Relaxed point defects in InP (F-43m)

Each is one defect in a periodic cell, named by the atoms that it adds and removes. Nearby atoms may have rearranged, and its site needn't be the most stable one. Unless it was free, the lattice is the bulk crystal's, which may come from another functional.

Ca in place of one In atom (CaIn26P27, charge -1), relaxed in r2SCAN+rVV10:
54
Lattice="-8.8286 0 8.8286 0 8.8286 8.8286 -8.8286 8.8286 0" pbc="T T T"
P -4.417 4.417 4.411
P -7.36 7.352 4.401
P -10.308 10.299 4.408
In -2.944 2.947 5.884
In -5.888 5.9 5.883
In -8.835 8.827 5.873
P -13.249 10.299 7.348
P -7.35 4.413 7.351
P -10.302 7.348 7.355
P -4.407 7.352 7.358
P -7.361 10.29 7.358
P -10.304 13.246 7.354
In -8.829 5.877 8.828
In -11.784 8.828 8.821
In -5.878 8.827 8.831
In -14.717 11.775 8.841
In -8.832 11.778 8.825
In -11.799 14.691 8.85
Ca -8.777 17.51 8.881
P -10.305 4.413 10.308
P -7.355 7.347 10.302
P -13.255 7.352 10.297
P -10.3 10.29 10.296
P -4.415 10.301 10.306
P -13.252 13.218 10.302
P -7.36 13.252 10.297
P -16.115 10.378 10.368
P -10.429 16.064 10.421
In -11.773 5.901 11.769
In -8.826 8.827 11.778
In -14.703 8.864 11.782
In -17.643 11.774 11.768
In -11.774 11.767 11.776
In -5.895 11.78 11.764
In -14.713 14.701 11.774
In -8.864 14.685 11.801
In -11.796 17.641 11.787
P -7.352 10.3 13.244
P -16.184 13.218 13.234
P -13.242 16.171 13.243
P -10.298 7.352 13.251
P -13.225 10.29 13.26
P -10.299 13.206 13.269
In -11.75 8.862 14.736
In -14.71 11.767 14.711
In -8.845 11.756 14.735
In -17.636 14.692 14.688
In -11.775 14.701 14.712
In -14.699 17.641 14.689
P -16.063 16.065 16.059
P -10.309 10.326 16.177
P -13.217 13.204 16.188
In -11.752 11.754 17.642
In -14.684 14.685 17.623

Ca in place of one In atom (CaIn26P27, charge +1), loosely relaxed in r2SCAN+rVV10:
54
Lattice="-8.8286 0 8.8286 0 8.8286 8.8286 -8.8286 8.8286 0" pbc="T T T"
In -2.646 2.775 0.18
Ca -8.118 7.863 0.716
P -7.5 7.438 4.246
P -10.363 10.357 4.347
P -4.464 4.507 4.363
In -3.266 8.604 5.566
In -5.954 6.034 5.741
In -3.006 2.997 5.816
In -0.03 5.854 5.838
In -8.907 8.898 5.825
In -5.914 11.793 5.91
In -8.663 2.763 6.188
P -7.341 4.619 7.304
P -10.332 7.402 7.323
P -7.4 10.307 7.327
P -13.304 10.355 7.285
P -10.352 13.248 7.305
P -4.462 7.39 7.369
P -9.32 1.387 8.354
In -5.862 3.121 8.703
In -11.83 8.898 8.747
In -2.992 5.848 8.801
In -8.822 6.026 8.831
In -5.91 8.919 8.835
In -8.872 11.798 8.786
P -16.561 10.694 9.918
P -13.411 7.442 10.155
P -10.35 4.628 10.32
P -7.327 7.419 10.329
P -10.33 10.306 10.256
P -4.394 10.288 10.337
P -13.272 13.233 10.314
P -7.398 13.272 10.258
P -10.495 15.95 10.476
In -14.884 9.012 11.602
In -11.919 6.04 11.703
In -8.821 8.917 11.747
In -11.748 11.79 11.742
In -5.91 11.814 11.749
In -8.944 3.126 11.791
In -5.876 5.922 11.781
In -11.818 17.59 11.813
In -9 14.489 11.916
P -13.376 10.353 13.11
P -10.292 7.394 13.196
P -16.171 13.241 13.219
P -7.322 10.287 13.266
P -13.183 16.093 13.3
P -10.269 12.955 13.468
In -14.672 17.588 14.664
In -11.724 14.608 14.76
P -16.013 15.957 15.993
P -13.017 12.958 16.219
In -14.572 14.495 17.483

Ca in place of one In atom (CaIn26P27, charge +3), relaxed in r2SCAN+rVV10:
54
Lattice="-8.8286 0 8.8286 0 8.8286 8.8286 -8.8286 8.8286 0" pbc="T T T"
In -2.668 2.78 0.139
In -6.198 8.776 2.632
In -5.896 3.127 2.934
In -3.035 0.188 3.097
P -4.41 4.56 4.417
P -7.483 7.386 4.362
P -10.31 10.435 4.475
In -3.335 8.606 5.496
In -5.723 0.184 5.792
In -5.92 6.01 5.846
In -5.912 11.73 5.843
In -2.905 3.164 5.917
In -8.889 8.881 5.884
In -11.702 5.768 5.957
In -8.692 2.773 6.164
P -7.345 4.554 7.344
P -10.316 7.371 7.343
P -7.406 10.343 7.348
P -13.176 10.437 7.342
P -4.459 7.454 7.403
P -10.245 13.458 7.412
P -9.402 1.294 8.264
In -5.93 3.019 8.755
In -8.811 5.99 8.845
In -11.771 8.884 8.769
In -8.846 11.844 8.811
In -3.072 5.92 8.894
In -5.93 8.954 8.861
Ca -8.633 16.321 9.03
P -16.629 10.415 9.852
P -13.296 7.391 10.174
P -7.413 13.396 10.245
P -10.313 4.558 10.312
P -7.338 7.429 10.319
P -10.306 10.342 10.253
P -4.441 10.376 10.346
P -13.32 13.195 10.325
P -10.681 15.931 10.783
In -8.898 3.022 11.722
In -11.811 6.015 11.736
In -8.793 8.954 11.729
In -11.813 11.728 11.746
In -5.904 5.93 11.753
In -8.962 14.504 12.037
P -13.516 10.245 12.97
P -10.256 7.458 13.2
P -7.306 10.373 13.219
P -16.162 13.199 13.167
P -13.183 16.061 13.296
P -10.325 12.905 13.46
In -8.764 5.925 14.587
P -15.709 15.941 15.809
P -13.031 12.909 16.162
In -14.454 14.509 17.525

Ca in place of one In atom (CaIn26P27, atomic moments summing to 0.5 μB), loosely relaxed in r2SCAN+rVV10:
54
Lattice="-8.8286 0 8.8286 0 8.8286 8.8286 -8.8286 8.8286 0" pbc="T T T"
In -5.901 3.007 2.93
In -2.999 0.094 2.99
In -8.859 5.856 3.034
P -4.417 4.449 4.412
P -7.365 7.375 4.417
P -10.301 10.341 4.43
In -5.834 0.092 5.831
In -8.851 2.903 5.948
In -2.934 3.007 5.893
In -11.767 5.898 5.893
In -5.898 5.912 5.887
In -8.837 8.852 5.885
P -7.358 4.419 7.354
P -10.297 7.37 7.36
P -4.426 7.374 7.357
P -13.224 10.341 7.357
P -7.364 10.323 7.358
P -10.289 13.305 7.365
In -11.712 2.904 8.808
In -5.942 2.914 8.844
In -14.623 5.856 8.804
In -8.833 5.887 8.826
In -3.036 5.86 8.846
In -11.771 8.852 8.823
In -5.893 8.851 8.829
In -8.832 11.809 8.825
Ca -8.81 17.188 8.846
P -10.303 4.418 10.301
P -13.238 7.376 10.296
P -7.363 7.367 10.293
P -16.225 10.253 10.257
P -10.297 10.323 10.295
P -4.439 10.341 10.295
P -13.297 13.19 10.308
P -7.372 13.305 10.286
P -10.557 16.006 10.549
In -8.809 2.914 11.714
In -11.767 5.913 11.763
In -5.894 5.9 11.76
In -14.732 8.883 11.755
In -8.825 8.85 11.765
In -11.782 11.779 11.78
P -10.297 7.375 13.234
P -13.238 10.287 13.246
P -7.361 10.339 13.222
P -16.174 13.191 13.187
P -13.242 16.18 13.241
P -10.311 13.185 13.303
In -8.805 5.861 14.621
In -11.75 8.879 14.737
In -14.705 11.778 14.703
P -15.932 16.006 15.931
P -10.247 10.232 16.242
P -13.185 13.186 16.177

Ca in place of one In atom (CaIn26P27, charge +2, atomic moments summing to 0.5 μB), loosely relaxed in r2SCAN+rVV10:
54
Lattice="-8.8286 0 8.8286 0 8.8286 8.8286 -8.8286 8.8286 0" pbc="T T T"
In -2.642 2.774 0.17
Ca -8.258 7.727 0.556
In -5.908 3.03 2.923
In -3.008 0.038 3.031
P -7.497 7.412 4.296
P -4.451 4.519 4.377
P -10.339 10.387 4.392
In -3.293 8.589 5.536
In -5.793 0.038 5.817
In -2.984 3.043 5.841
In -5.938 6.02 5.778
In -8.902 8.892 5.848
In -11.712 5.778 5.944
In -5.905 11.762 5.885
In -8.665 2.771 6.187
P -7.337 4.598 7.326
P -10.322 7.39 7.333
P -7.397 10.315 7.333
P -13.26 10.386 7.316
P -10.326 13.299 7.331
P -4.46 7.408 7.382
P -9.333 1.344 8.332
In -5.877 3.096 8.734
In -3.007 5.872 8.818
In -8.815 6.016 8.84
In -11.807 8.89 8.753
In -5.915 8.928 8.845
In -8.868 11.802 8.786
P -16.568 10.588 9.909
P -13.364 7.416 10.159
P -7.409 13.305 10.246
P -10.33 4.601 10.32
P -7.325 7.424 10.33
P -10.322 10.313 10.258
P -4.408 10.32 10.335
P -13.275 13.229 10.329
P -10.576 15.917 10.614
In -14.939 8.918 11.552
In -11.881 6.022 11.717
In -8.811 8.926 11.741
In -11.769 11.76 11.749
In -8.917 3.096 11.774
In -5.878 5.934 11.776
In -8.969 14.475 11.977
P -13.429 10.304 13.054
P -10.276 7.409 13.195
P -16.156 13.231 13.207
P -7.322 10.318 13.25
P -13.176 16.088 13.304
P -10.29 12.93 13.474
In -8.842 5.871 14.646
P -15.859 15.905 15.896
P -13.008 12.929 16.195
In -14.504 14.472 17.518
